Relaxed structures from a DFT study of these cases:
- tetrakis(dimethylamido)hafnium adsorbed on a full inhibitor layer of butanethiol (bound by BuSH + OH* → C4H9S* + H2O; 3.0 per nm²), less one molecule per cell, on hydroxylated monoclinic ZrO2(-111), with 4.5 bridging OH per nm²
- the reaction O-H* + Hf(NMe2)4 → O-Hf(NMe2)3* + HNMe2 (Hf(NMe2)4 = tetrakis(dimethylamido)hafnium) at a full inhibitor layer of butanethiol (bound by BuSH + OH* → C4H9S* + H2O; 3.0 per nm²), less one molecule per cell, on hydroxylated monoclinic ZrO2(-111), with 4.5 bridging OH per nm²
- the reaction [C4H9S]* + Hf(NMe2)4 → NMe2* + [C4H9S]Hf(NMe2)3 (Hf(NMe2)4 = tetrakis(dimethylamido)hafnium) at a full inhibitor layer of butanethiol (bound by BuSH + OH* → C4H9S* + H2O; 3.0 per nm²) on hydroxylated monoclinic ZrO2(-111), with 4.5 bridging OH per nm²
- the reaction O-H* + Hf(NMe2)4 → O-Hf(NMe2)3* + HNMe2 (Hf(NMe2)4 = tetrakis(dimethylamido)hafnium) at a full inhibitor layer of butanethiol (bound by BuSH + OH* → C4H9S* + H2O; 3.0 per nm²) on hydroxylated monoclinic ZrO2(-111), with 4.5 bridging OH per nm²
- tetrakis(dimethylamido)hafnium adsorbed on a full inhibitor layer of butanethiol (bound by BuSH + OH* → C4H9S* + H2O; 3.0 per nm²) on hydroxylated monoclinic ZrO2(-111), with 4.5 bridging OH per nm²
- the reaction [C4H9S]* + Hf(NMe2)4 → NMe2* + [C4H9S]Hf(NMe2)3 (Hf(NMe2)4 = tetrakis(dimethylamido)hafnium) at a full inhibitor layer of butanethiol (bound by BuSH + OH* → C4H9S* + H2O; 3.0 per nm²), less one molecule per cell, on hydroxylated monoclinic ZrO2(-111), with 4.5 bridging OH per nm²

They can include metastable forms and reference structures, such as a clean host or a free molecule. Learned potentials proposed many of the starting structures, and made any amorphous part.

A slab (C12H36O75S3Zr36), relaxed in r2SCAN+rVV10 with the first 45 atoms held:
162
Lattice="11.9703 0 0 -4.9808 11.1149 0 0 0 27.5" pbc="T T F"
H 0.136 2.003 6.001
H 6.455 5.707 6.001
H 0.808 9.414 6
H 7.439 2.711 6.131
H 1.79 6.416 6.131
H -3.862 10.115 6.135
O -0.314 2.757 6.399
O 6.005 6.461 6.4
O 0.357 10.167 6.4
O 7.946 3.331 6.665
O 2.297 7.037 6.664
O -3.355 10.739 6.665
O 10.665 0.424 7.316
O 5.014 4.129 7.315
O -0.636 7.834 7.316
O 4.149 0.677 7.63
O 8.146 0.699 7.563
Zr 9.684 2.355 7.648
O -1.501 4.382 7.631
O 2.496 4.404 7.561
Zr 4.033 6.059 7.648
O -3.155 8.109 7.562
O 4.819 8.087 7.63
Zr -1.617 9.764 7.647
Zr 3.741 2.632 8.046
Zr -1.91 6.337 8.046
Zr 4.411 10.042 8.046
Zr 6.226 0.108 8.101
Zr 0.575 3.813 8.1
Zr 6.894 7.518 8.101
O 1.751 2.014 8.175
O 8.07 5.719 8.178
O 2.42 9.424 8.178
Zr 0.501 0.4 8.405
Zr 6.821 4.106 8.405
Zr 1.17 7.811 8.405
O 5.89 2.14 8.743
O 0.24 5.845 8.743
O 6.559 9.55 8.743
O -0.659 2.231 9.026
O 5.661 5.936 9.027
O 0.01 9.641 9.027
O 8.57 3.07 9.241
O 2.919 6.775 9.241
O -2.731 10.48 9.241
O 3.802 3.015 9.989
O -1.858 6.722 9.979
O 4.467 10.419 9.991
O 6.684 0.19 10.322
O 1.028 3.883 10.306
O 7.35 7.602 10.31
O 0.247 0.318 10.546
O 6.563 4.017 10.54
O 0.911 7.73 10.543
Zr -0.092 5.731 10.84
Zr 6.225 9.441 10.846
Zr 5.557 2.033 10.855
O 4.248 0.469 11.031
O -1.405 4.164 11.034
O 4.916 7.872 11.03
Zr 6.046 6.034 11.142
Zr -0.274 2.333 11.171
Zr 0.396 9.745 11.179
Zr 8.623 3.545 11.264
Zr 2.963 7.253 11.27
Zr -2.677 10.97 11.266
O 9.739 1.723 11.418
O 4.102 5.434 11.431
O -1.558 9.146 11.424
Zr 8.425 0.152 11.591
Zr 2.776 3.865 11.578
Zr -2.876 7.57 11.572
O 1.798 1.876 11.892
O 8.101 5.566 11.883
O 2.463 9.269 11.893
O 7.3 1.993 12.105
O 1.649 5.688 12.053
O -3.996 9.412 12.095
O -1.131 6.603 12.414
O 4.56 2.922 12.459
O 5.222 10.304 12.451
O -0.212 2.798 13.183
O 6.118 6.548 13.164
O 0.469 10.253 13.193
O 8.963 3.65 13.446
O -2.318 11.087 13.448
O 3.321 7.334 13.453
O 8.098 0.038 13.691
O 2.475 3.781 13.689
O -3.217 7.458 13.672
Zr 1.523 1.787 14.045
Zr 7.866 5.473 14.036
Zr 2.197 9.171 14.046
O 0.912 7.58 14.187
O 0.275 0.184 14.305
Zr 7.741 2.056 14.324
O 6.578 3.904 14.331
Zr 2.069 5.769 14.334
Zr -3.533 9.487 14.301
Zr 4.578 3.323 14.409
Zr -1.074 6.989 14.356
Zr 5.261 10.683 14.396
O 0.104 5.182 14.672
Zr 5.07 7.278 14.699
O -1.478 8.97 14.733
O 5.794 1.524 14.789
O 9.832 1.543 14.762
Zr -1.308 3.588 14.767
O 6.504 8.906 14.791
Zr -0.622 11.021 14.776
O 4.159 5.333 14.932
O 3.32 1.8 15.128
O -2.344 5.486 15.119
O 4.005 9.133 15.113
O 0.432 2.67 15.737
O 6.749 6.345 15.733
O 1.087 10.003 15.704
H 0.944 3.285 16.277
H 7.273 6.937 16.285
H 0.308 7.763 16.642
H 1.491 10.174 16.559
S 8.698 2.831 16.665
S -2.545 10.251 16.67
H 11.594 0.26 16.763
S 2.251 6.323 16.809
H 6.923 4.433 17.053
H -0.1 6.128 17.243
H 1.781 1.349 17.328
C 0.61 6.958 17.328
H 9.035 5.682 17.492
H 4.625 9.822 17.484
C 1.545 0.356 17.706
C 7.713 4.001 17.669
C 0.039 0.145 17.772
H 7.022 9.111 17.79
C 8.561 5.101 18.291
H 2.272 8.816 18.348
H -0.396 0.969 18.35
H 0.686 9.604 18.377
C 6.603 9.933 18.383
H 7.244 3.399 18.451
C 5.09 9.786 18.475
H 6.91 6.446 18.629
H 1.978 0.267 18.706
C 0.621 7.502 18.752
H 9.377 4.65 18.868
H 4.805 8.832 18.927
C 1.312 8.855 18.877
H -2.967 7.786 18.997
H -0.414 7.596 19.099
H 4.651 10.588 19.074
C 7.749 6.024 19.195
H 1.11 6.773 19.406
H 7.047 9.843 19.38
C 8.596 7.145 19.783
H 7.298 5.435 20.001
C 1.539 9.271 20.324
H -2.533 6.737 20.351
H 1.998 10.258 20.391
H 8.014 7.776 20.457
H 2.195 8.562 20.833
H 0.596 9.303 20.874

A slab (C12H36O75S3Zr36), relaxed in r2SCAN+rVV10 with the first 45 atoms held:
162
Lattice="11.9703 0 0 -4.9808 11.1149 0 0 0 27.5" pbc="T T F"
H 0.136 2.003 6.001
H 6.455 5.707 6.001
H 0.808 9.414 6
H 7.439 2.711 6.131
H 1.79 6.416 6.131
H -3.862 10.115 6.135
O -0.314 2.757 6.399
O 6.005 6.461 6.4
O 0.357 10.167 6.4
O 7.946 3.331 6.665
O 2.297 7.037 6.664
O -3.355 10.739 6.665
O 10.665 0.424 7.316
O 5.014 4.129 7.315
O -0.636 7.834 7.316
O 4.149 0.677 7.63
O 8.146 0.699 7.563
Zr 9.684 2.355 7.648
O -1.501 4.382 7.631
O 2.496 4.404 7.561
Zr 4.033 6.059 7.648
O -3.155 8.109 7.562
O 4.819 8.087 7.63
Zr -1.617 9.764 7.647
Zr 3.741 2.632 8.046
Zr -1.91 6.337 8.046
Zr 4.411 10.042 8.046
Zr 6.226 0.108 8.101
Zr 0.575 3.813 8.1
Zr 6.894 7.518 8.101
O 1.751 2.014 8.175
O 8.07 5.719 8.178
O 2.42 9.424 8.178
Zr 0.501 0.4 8.405
Zr 6.821 4.106 8.405
Zr 1.17 7.811 8.405
O 5.89 2.14 8.743
O 0.24 5.845 8.743
O 6.559 9.55 8.743
O -0.659 2.231 9.026
O 5.661 5.936 9.027
O 0.01 9.641 9.027
O 8.57 3.07 9.241
O 2.919 6.775 9.241
O -2.731 10.48 9.241
O 3.803 3.032 9.978
O -1.86 6.725 9.982
O 4.474 10.426 9.992
O 6.682 0.186 10.316
O 1.025 3.885 10.298
O 7.353 7.601 10.316
O 0.245 0.313 10.542
O 6.564 4.023 10.542
O 0.916 7.736 10.542
Zr -0.094 5.739 10.839
Zr 5.553 2.032 10.85
Zr 6.225 9.44 10.856
O 4.243 0.463 11.015
O -1.404 4.169 11.027
O 4.916 7.876 11.024
Zr -0.275 2.328 11.14
Zr 6.057 6.034 11.164
Zr 0.393 9.746 11.177
Zr 8.616 3.564 11.269
Zr 2.97 7.26 11.268
Zr -2.676 10.963 11.263
O 9.745 1.733 11.43
O -1.56 9.144 11.43
O 4.114 5.438 11.46
Zr 8.429 0.159 11.579
Zr 2.773 3.868 11.563
Zr -2.882 7.559 11.591
O 1.785 1.876 11.882
O 8.108 5.571 11.906
O 2.472 9.281 11.895
O 1.657 5.698 12.046
O 7.302 1.989 12.082
O -3.997 9.409 12.107
O 4.498 2.871 12.428
O -1.121 6.61 12.417
O 5.228 10.327 12.465
O -0.209 2.813 13.163
O 6.156 6.628 13.168
O 0.482 10.268 13.188
O 8.982 3.643 13.439
O -2.328 11.088 13.445
O 3.342 7.361 13.458
O 8.127 0.081 13.691
O 2.472 3.786 13.679
O -3.206 7.45 13.701
Zr 1.548 1.784 14.036
O 6.511 3.919 14.035
Zr 2.205 9.193 14.043
Zr 7.87 5.462 14.113
O 0.934 7.601 14.18
O 0.259 0.221 14.314
Zr 7.717 2.09 14.29
Zr 2.098 5.786 14.323
Zr -3.542 9.486 14.312
Zr 4.565 3.338 14.367
Zr -1.057 7.002 14.358
Zr 5.248 10.736 14.414
O 0.146 5.185 14.638
O 5.779 1.545 14.747
Zr -1.25 3.594 14.686
Zr 5.088 7.312 14.69
O -1.469 8.983 14.723
O 6.486 8.953 14.776
Zr -0.626 11.034 14.768
O 4.16 5.339 14.923
O 9.747 1.622 14.971
O 3.316 1.803 15.12
O -2.268 5.463 15.1
O 4.003 9.182 15.12
O 0.442 2.682 15.729
O 6.72 6.359 15.734
O 1.09 10.029 15.714
H 0.961 3.325 16.23
H 6.675 5.696 16.439
S 7.792 3.467 16.539
H 0.398 7.87 16.516
H 1.519 10.299 16.529
S -2.52 10.273 16.655
H 11.616 0.312 16.788
S 2.231 6.334 16.809
H 10.09 3.969 17.118
H -0.153 6.293 17.164
C 0.612 7.079 17.243
H 1.801 1.372 17.321
H 9.679 2.263 17.431
C 9.316 3.288 17.522
H 4.627 9.919 17.525
C 1.582 0.374 17.699
H 7.014 9.118 17.681
C 0.079 0.15 17.783
C 6.646 9.912 18.338
H -0.339 0.947 18.411
C 5.134 9.799 18.488
C 0.585 7.686 18.64
H 2.028 0.287 18.694
H -0.323 8.295 18.73
H 1.437 8.368 18.744
H 4.838 8.824 18.881
C 9.118 3.68 18.98
H 8.864 4.744 19.034
H 4.747 10.566 19.167
H -0.732 3.822 19.335
H 7.128 9.758 19.31
H 8.257 3.135 19.381
H -0.266 6.004 19.646
H 1.489 6.001 19.616
C 10.356 3.391 19.822
C 0.616 6.647 19.751
H 10.524 2.31 19.851
C 0.634 7.266 21.141
C -1.735 3.929 21.241
H -1.877 5.012 21.239
H -0.235 7.909 21.299
H 1.528 7.879 21.283
H 9.38 3.484 21.756
H -0.841 3.712 21.828
H 0.629 6.501 21.92

A slab (C20H60HfN4O75S3Zr36), relaxed in r2SCAN+rVV10 with the first 45 atoms held:
199
Lattice="11.9703 0 0 -4.9808 11.1149 0 0 0 30" pbc="T T F"
H 0.136 2.003 6.001
H 6.455 5.707 6.001
H 0.808 9.414 6
H 7.439 2.711 6.131
H 1.79 6.416 6.131
H -3.862 10.115 6.135
O -0.314 2.757 6.399
O 6.005 6.461 6.4
O 0.357 10.167 6.4
O 7.946 3.331 6.665
O 2.297 7.037 6.664
O -3.355 10.739 6.665
O 10.665 0.424 7.316
O 5.014 4.129 7.315
O -0.636 7.834 7.316
O 4.149 0.677 7.63
O 8.146 0.699 7.563
Zr 9.684 2.355 7.648
O -1.501 4.382 7.631
O 2.496 4.404 7.561
Zr 4.033 6.059 7.648
O -3.155 8.109 7.562
O 4.819 8.087 7.63
Zr -1.617 9.764 7.648
Zr 3.741 2.632 8.046
Zr -1.91 6.337 8.046
Zr 4.411 10.042 8.046
Zr 6.226 0.108 8.101
Zr 0.575 3.813 8.1
Zr 6.894 7.518 8.101
O 1.751 2.014 8.175
O 8.07 5.719 8.178
O 2.42 9.424 8.178
Zr 0.501 0.4 8.405
Zr 6.821 4.106 8.405
Zr 1.17 7.811 8.405
O 5.89 2.14 8.743
O 0.24 5.845 8.743
O 6.559 9.55 8.743
O -0.659 2.231 9.026
O 5.661 5.936 9.027
O 0.01 9.641 9.027
O 8.57 3.07 9.241
O 2.919 6.775 9.241
O -2.731 10.48 9.241
O 3.807 3.037 10.003
O -1.84 6.739 9.97
O 4.464 10.455 9.982
O 6.68 0.212 10.324
O 1.046 3.885 10.312
O 7.345 7.591 10.29
O 0.252 0.331 10.539
O 6.565 4.017 10.543
O 0.916 7.73 10.55
Zr -0.074 5.721 10.834
Zr 6.215 9.446 10.834
Zr 5.528 2.054 10.906
O 4.233 0.465 10.984
O -1.41 4.165 10.986
O 4.905 7.892 11.001
Zr -0.264 2.336 11.129
Zr 6.045 6.032 11.134
Zr 0.405 9.756 11.17
Zr 8.622 3.553 11.258
Zr 2.959 7.295 11.283
Zr -2.67 10.965 11.264
O 9.748 1.745 11.457
O 4.11 5.455 11.46
Zr -2.882 7.559 11.544
O -1.536 9.132 11.471
Zr 8.4 0.16 11.587
Zr 2.831 3.854 11.629
O 1.813 1.876 11.898
O 8.108 5.57 11.876
O 2.446 9.321 11.903
O -4.01 9.397 12.043
O 7.295 2.002 12.145
O 1.664 5.675 12.08
O -1.16 6.527 12.4
O 5.209 10.348 12.426
O 4.55 2.887 12.531
O -0.144 2.919 13.125
O 6.167 6.634 13.119
O 0.499 10.453 13.159
O 8.969 3.668 13.447
O 3.332 7.385 13.416
O -2.357 11.037 13.415
O 8.12 0.13 13.728
O -3.19 7.471 13.652
O 2.495 3.794 13.779
Zr 1.628 1.762 14.023
Zr 7.873 5.502 14.039
O 0.862 7.629 13.954
O 6.527 3.921 14.151
Zr 2.131 9.242 14.17
O 0.253 0.264 14.258
Zr 7.774 2.115 14.335
Zr 2.081 5.844 14.262
Zr -1.067 7.016 14.313
Zr -3.571 9.488 14.252
Zr 5.265 10.771 14.349
Zr 4.593 3.432 14.631
Zr -1.207 3.619 14.63
Zr 5.075 7.374 14.612
O 6.476 8.98 14.665
O 0.182 5.26 14.797
O -1.486 8.984 14.772
Zr -0.585 10.868 14.802
O 9.803 1.692 14.92
O 4.127 5.445 14.908
O 3.47 1.697 15.005
O -2.277 5.477 15.044
O 4.063 9.216 15.018
O 6.051 1.74 15.501
O 0.441 2.637 15.699
O 6.758 6.43 15.655
O 1.011 10 15.657
H 8.103 0.162 16.138
H 0.956 3.284 16.194
H 6.683 5.812 16.39
H 2.53 4.13 16.587
S 2.396 7.017 16.572
S -2.875 10.165 16.628
S 8.075 3.497 16.701
H 0.018 7.483 16.69
H 0.476 0.799 17.006
H -1.555 4.139 16.961
H 6.135 9.816 17.039
H 2.742 2.428 17.138
N 4.508 3.591 17.124
H 3.794 10.054 17.207
C 3.377 11.062 17.168
C 3.059 3.459 17.286
H 4.431 5.714 17.265
C 0.848 7.475 17.407
H 9.077 0.671 17.529
H 1.516 10.494 17.459
C 9.621 3.796 17.64
C -4.157 11.052 17.578
Hf 5.976 2.076 17.732
C 4.891 4.859 17.76
H 5.973 4.978 17.762
H 0.938 8.504 17.753
H 10.482 1.849 17.875
N 7.128 0.02 17.957
C 6.649 10.142 17.953
H 9.429 4.683 18.246
H 0.565 5.507 18.209
H 7.689 8.277 18.154
H 2.741 3.801 18.279
H 5.19 7.824 18.272
H -0.235 10.038 18.294
H 1.308 0.313 18.485
C 10.129 2.663 18.511
H 5.924 10.732 18.528
C 0.56 6.54 18.574
N 4.538 0.98 18.76
H 0.195 3.289 18.811
H 4.574 4.879 18.814
C 7.017 8.899 18.752
H 7.484 4.768 18.929
H -0.452 6.742 18.95
H -1.779 10.477 18.968
C -0.708 10.697 19.021
H 9.296 2.285 19.114
C 5.783 8.1 19.151
H 2.881 9.6 19.212
H 2.579 6.645 19.286
C 2.459 10.607 19.296
H 2.642 1.687 19.423
C -0.7 3.108 19.419
N 6.682 2.901 19.529
H 7.579 9.197 19.646
C 3.707 1.75 19.681
H 3.992 2.803 19.702
C 1.569 6.698 19.708
H 6.047 7.177 19.674
H 8.179 0.141 19.767
C 7.328 4.166 19.82
H 5.131 8.68 19.811
H -0.953 4.068 19.881
H 1.574 10.573 19.92
H -0.385 10.406 20.036
H -0.122 1.12 20.077
H 1.463 7.703 20.132
H 8.306 4.025 20.31
H 1.589 4.65 20.415
C -0.387 2.089 20.506
H 6.716 4.76 20.518
H 6.005 1.29 20.726
H 3.811 1.366 20.706
C 6.505 2.247 20.82
C 1.421 5.657 20.807
H 0.447 2.415 21.13
H 10.717 1.939 21.155
H 0.42 5.675 21.246
H 7.479 2.076 21.309
H 5.918 2.875 21.509
H 2.14 5.823 21.611

A slab (C18H53HfN3O75S3Zr36), relaxed in r2SCAN+rVV10 with the first 45 atoms held:
189
Lattice="11.9703 0 0 -4.9808 11.1149 0 0 0 30" pbc="T T F"
H 0.136 2.003 6.001
H 6.455 5.707 6.001
H 0.808 9.414 6
H 7.439 2.711 6.131
H 1.79 6.416 6.131
H -3.862 10.115 6.135
O -0.314 2.757 6.399
O 6.005 6.461 6.4
O 0.357 10.167 6.4
O 7.946 3.331 6.665
O 2.297 7.037 6.664
O -3.355 10.739 6.665
O 10.665 0.424 7.316
O 5.014 4.129 7.315
O -0.636 7.834 7.316
O 4.149 0.677 7.63
O 8.146 0.699 7.563
Zr 9.684 2.355 7.648
O -1.501 4.382 7.631
O 2.496 4.404 7.561
Zr 4.033 6.059 7.648
O -3.155 8.109 7.562
O 4.819 8.087 7.63
Zr -1.617 9.764 7.648
Zr 3.741 2.632 8.046
Zr -1.91 6.337 8.046
Zr 4.411 10.042 8.046
Zr 6.226 0.108 8.101
Zr 0.575 3.813 8.1
Zr 6.894 7.518 8.101
O 1.751 2.014 8.175
O 8.07 5.719 8.178
O 2.42 9.424 8.178
Zr 0.501 0.4 8.405
Zr 6.821 4.106 8.405
Zr 1.17 7.811 8.405
O 5.89 2.14 8.743
O 0.24 5.845 8.743
O 6.559 9.55 8.743
O -0.659 2.231 9.026
O 5.661 5.936 9.027
O 0.01 9.641 9.027
O 8.57 3.07 9.241
O 2.919 6.775 9.241
O -2.731 10.48 9.241
O 3.808 3.041 10.001
O -1.848 6.733 9.971
O 4.47 10.445 9.985
O 6.682 0.213 10.319
O 1.043 3.879 10.314
O 7.343 7.592 10.294
O 0.252 0.327 10.542
O 6.568 4.018 10.543
O 0.914 7.729 10.545
Zr -0.076 5.729 10.838
Zr 6.218 9.442 10.845
Zr 5.527 2.052 10.899
O 4.229 0.471 10.974
O -1.402 4.167 11.013
O 4.907 7.886 11.016
Zr -0.26 2.33 11.132
Zr 6.048 6.032 11.14
Zr 0.404 9.758 11.155
Zr 8.626 3.555 11.251
Zr 2.959 7.283 11.283
Zr -2.672 10.964 11.268
O 9.743 1.741 11.436
O 4.112 5.45 11.464
O -1.539 9.142 11.457
Zr 8.415 0.153 11.576
Zr 2.823 3.853 11.625
Zr -2.879 7.57 11.551
O 1.817 1.873 11.904
O 8.111 5.572 11.88
O 2.448 9.308 11.884
O 7.301 2 12.137
O 1.667 5.679 12.065
O -4.012 9.396 12.053
O -1.146 6.577 12.393
O 5.212 10.341 12.448
O 4.553 2.888 12.526
O -0.176 2.815 13.144
O 6.154 6.608 13.136
O 0.494 10.453 13.134
O 8.98 3.663 13.44
O 3.331 7.382 13.45
O -2.378 11.025 13.429
O 8.131 0.108 13.708
O -3.188 7.472 13.661
O 2.495 3.785 13.772
Zr 1.609 1.744 14.037
Zr 7.874 5.501 14.038
O 0.885 7.615 14.056
Zr 2.143 9.265 14.134
O 6.529 3.934 14.167
O 0.241 0.244 14.34
Zr 7.783 2.102 14.283
Zr 2.077 5.827 14.288
Zr -1.072 7.009 14.325
Zr -3.574 9.49 14.29
Zr 5.24 10.739 14.394
Zr 4.567 3.417 14.599
Zr -1.21 3.607 14.634
O 0.131 5.197 14.59
Zr 5.072 7.352 14.637
O 6.45 8.952 14.636
O -1.491 8.991 14.79
Zr -0.558 10.854 14.805
O 3.454 1.685 15.009
O 9.766 1.653 14.96
O 4.122 5.433 14.955
O -2.287 5.47 15.074
O 4.014 9.196 15.132
O 6.038 1.718 15.353
O 1.032 9.966 15.598
O 0.474 2.688 15.721
O 6.778 6.434 15.666
H 0.989 3.372 16.171
H 6.784 5.86 16.438
H -0.392 6.472 16.615
S 8.078 3.51 16.665
S -2.909 10.132 16.702
S 2.005 6.423 16.78
H 6.04 9.999 16.804
H 0.29 8.099 16.949
H 0.537 0.843 17.128
N 4.46 3.409 17.132
H -1.533 3.902 17.076
H 2.947 1.916 17.243
C 0.345 7.036 17.208
H 4.049 5.471 17.442
Hf 6.088 2.116 17.513
H 7.791 0.247 17.632
H 2.406 3.574 17.619
H 5.747 5.017 17.61
H 2.061 9.782 17.637
C -4.218 11.015 17.63
C 3.228 2.853 17.723
C 9.574 3.64 17.706
H 4.801 7.989 17.689
C 4.724 4.695 17.797
C 6.483 10.185 17.791
H 10.118 1.585 17.895
H 7.332 8.217 17.869
N 5.75 0.264 18.182
C 2.07 10.736 18.173
H 9.42 4.525 18.326
H -0.49 9.701 18.383
H 5.746 10.77 18.353
C 6.653 8.832 18.467
H 1.184 0.132 18.615
C 9.906 2.431 18.554
C 5.317 8.123 18.646
C -0.013 6.792 18.672
H 3.354 2.688 18.805
H -0.146 5.714 18.829
H 0.039 2.795 18.862
H 4.612 4.602 18.883
H -0.989 7.261 18.858
C -0.242 10.64 18.892
H 3.818 0.107 18.96
H 7.256 4.768 18.98
H 5.435 7.138 19.102
H 9.027 2.169 19.151
H 2.461 10.595 19.193
H 4.637 8.703 19.277
N 6.582 2.81 19.433
H 7.137 8.975 19.441
C -0.872 2.716 19.467
H 1.24 8.354 19.457
H 1.94 6.757 19.554
C 1.005 7.31 19.679
C 7.124 4.097 19.828
H -1.015 3.696 19.938
H 0.086 10.39 19.914
H 11.425 0.671 20.138
H 8.104 3.984 20.322
H 6.083 1.023 20.445
C -0.693 1.667 20.557
C 6.505 2.004 20.642
H 6.47 4.602 20.554
H 7.501 1.865 21.096
C 0.504 7.181 21.111
H 10.395 1.627 21.201
H 0.17 1.894 21.186
H -0.406 7.768 21.264
H 5.885 2.496 21.407
H 0.267 6.141 21.351
H 1.249 7.525 21.83

A slab (C12H36O75S3Zr36), relaxed in r2SCAN+rVV10 with the first 45 atoms held:
162
Lattice="11.9703 0 0 -4.9808 11.1149 0 0 0 27.5" pbc="T T F"
H 0.136 2.003 6.001
H 6.455 5.707 6.001
H 0.808 9.414 6
H 7.439 2.711 6.131
H 1.79 6.416 6.131
H -3.862 10.115 6.135
O -0.314 2.757 6.399
O 6.005 6.461 6.4
O 0.357 10.167 6.4
O 7.946 3.331 6.665
O 2.297 7.037 6.664
O -3.355 10.739 6.665
O 10.665 0.424 7.316
O 5.014 4.129 7.315
O -0.636 7.834 7.316
O 4.149 0.677 7.63
O 8.146 0.699 7.563
Zr 9.684 2.355 7.648
O -1.501 4.382 7.631
O 2.496 4.404 7.561
Zr 4.033 6.059 7.648
O -3.155 8.109 7.562
O 4.819 8.087 7.63
Zr -1.617 9.764 7.647
Zr 3.741 2.632 8.046
Zr -1.91 6.337 8.046
Zr 4.411 10.042 8.046
Zr 6.226 0.108 8.101
Zr 0.575 3.813 8.1
Zr 6.894 7.518 8.101
O 1.751 2.014 8.175
O 8.07 5.719 8.178
O 2.42 9.424 8.178
Zr 0.501 0.4 8.405
Zr 6.821 4.106 8.405
Zr 1.17 7.811 8.405
O 5.89 2.14 8.743
O 0.24 5.845 8.743
O 6.559 9.55 8.743
O -0.659 2.231 9.026
O 5.661 5.936 9.027
O 0.01 9.641 9.027
O 8.57 3.07 9.241
O 2.919 6.775 9.241
O -2.731 10.48 9.241
O 3.802 3.014 9.989
O -1.862 6.715 9.979
O 4.463 10.411 9.995
O 6.686 0.189 10.326
O 1.027 3.881 10.306
O 7.348 7.602 10.309
O 0.246 0.315 10.546
O 6.564 4.014 10.54
O 0.912 7.732 10.54
Zr -0.093 5.732 10.84
Zr 6.224 9.439 10.847
Zr 5.557 2.033 10.858
O 4.249 0.471 11.036
O 4.916 7.872 11.042
O -1.402 4.165 11.055
Zr 6.049 6.029 11.136
Zr -0.273 2.327 11.171
Zr 0.395 9.745 11.176
Zr 8.624 3.541 11.266
Zr 2.962 7.251 11.272
Zr -2.679 10.97 11.265
O 9.733 1.719 11.406
O 4.103 5.435 11.43
O -1.563 9.151 11.417
Zr 8.425 0.148 11.599
Zr 2.775 3.866 11.577
Zr -2.876 7.574 11.573
O 1.802 1.873 11.893
O 8.106 5.563 11.883
O 2.458 9.262 11.904
O 7.301 1.99 12.117
O 1.646 5.692 12.053
O -4.001 9.412 12.1
O -1.11 6.646 12.404
O 4.564 2.929 12.458
O 5.226 10.31 12.46
O -0.228 2.734 13.185
O 6.12 6.532 13.156
O 0.465 10.238 13.19
O 8.959 3.646 13.447
O -2.331 11.077 13.449
O 3.291 7.326 13.464
O 8.087 0.024 13.701
O 2.474 3.778 13.68
O -3.217 7.45 13.671
Zr 7.864 5.465 14.041
Zr 1.514 1.781 14.051
Zr 2.185 9.173 14.061
Zr 7.74 2.054 14.33
O 6.575 3.898 14.341
O 0.926 7.575 14.346
Zr -3.529 9.482 14.312
O 0.274 0.173 14.383
Zr 4.573 3.322 14.409
Zr 2.059 5.748 14.35
Zr -1.085 6.976 14.355
Zr 5.256 10.667 14.407
O 0.072 5.161 14.55
Zr 5.077 7.269 14.679
O 5.793 1.512 14.763
O 9.813 1.52 14.768
Zr -1.308 3.584 14.765
O 6.502 8.889 14.78
O -1.481 8.958 14.755
Zr -0.63 11.021 14.772
O 4.142 5.342 14.949
O 3.322 1.806 15.118
O -2.35 5.49 15.135
O 4.003 9.102 15.126
O 0.451 2.722 15.719
O 6.731 6.331 15.729
O 1.077 10.04 15.739
H 0.979 3.325 16.266
H 7.246 6.919 16.291
H 0.941 9.454 16.491
S 8.791 2.899 16.657
H 0.042 7.2 16.653
S -2.549 10.302 16.66
S 2.056 5.899 16.901
H 0.607 0.712 17.002
H -0.314 5.557 17.22
H 8.415 5.168 17.311
C 0.364 6.408 17.352
H 6.943 4.213 17.479
C 1.504 0.466 17.572
H 2.124 1.365 17.598
C 8.02 4.212 17.66
H -1.649 7.917 18.324
C 0.23 6.959 18.763
H 0.842 7.863 18.862
H -4.442 10.223 18.933
C 1.128 0.032 18.979
H -0.559 1.361 19.09
C 8.332 4.027 19.137
H -1.796 6.328 19.06
C -1.227 7.264 19.098
H 9.42 4.045 19.277
H 8 3.038 19.467
H 0.638 6.234 19.475
H 7.936 6.094 19.596
H -2.95 10.909 19.553
C 0.326 1.119 19.69
H 0.926 2.036 19.73
H 6.594 5.018 19.928
C 7.684 5.106 19.999
C -1.401 7.92 20.46
H -0.89 8.885 20.495
H -2.455 8.096 20.686
C -0.097 0.717 21.095
H 6.262 10.94 21.073
H -0.988 7.297 21.257
C 8.121 5.021 21.455
H 9.202 5.155 21.542
H -0.662 1.511 21.586
H 0.772 0.491 21.718
H 7.875 4.046 21.881
H 7.641 5.785 22.067
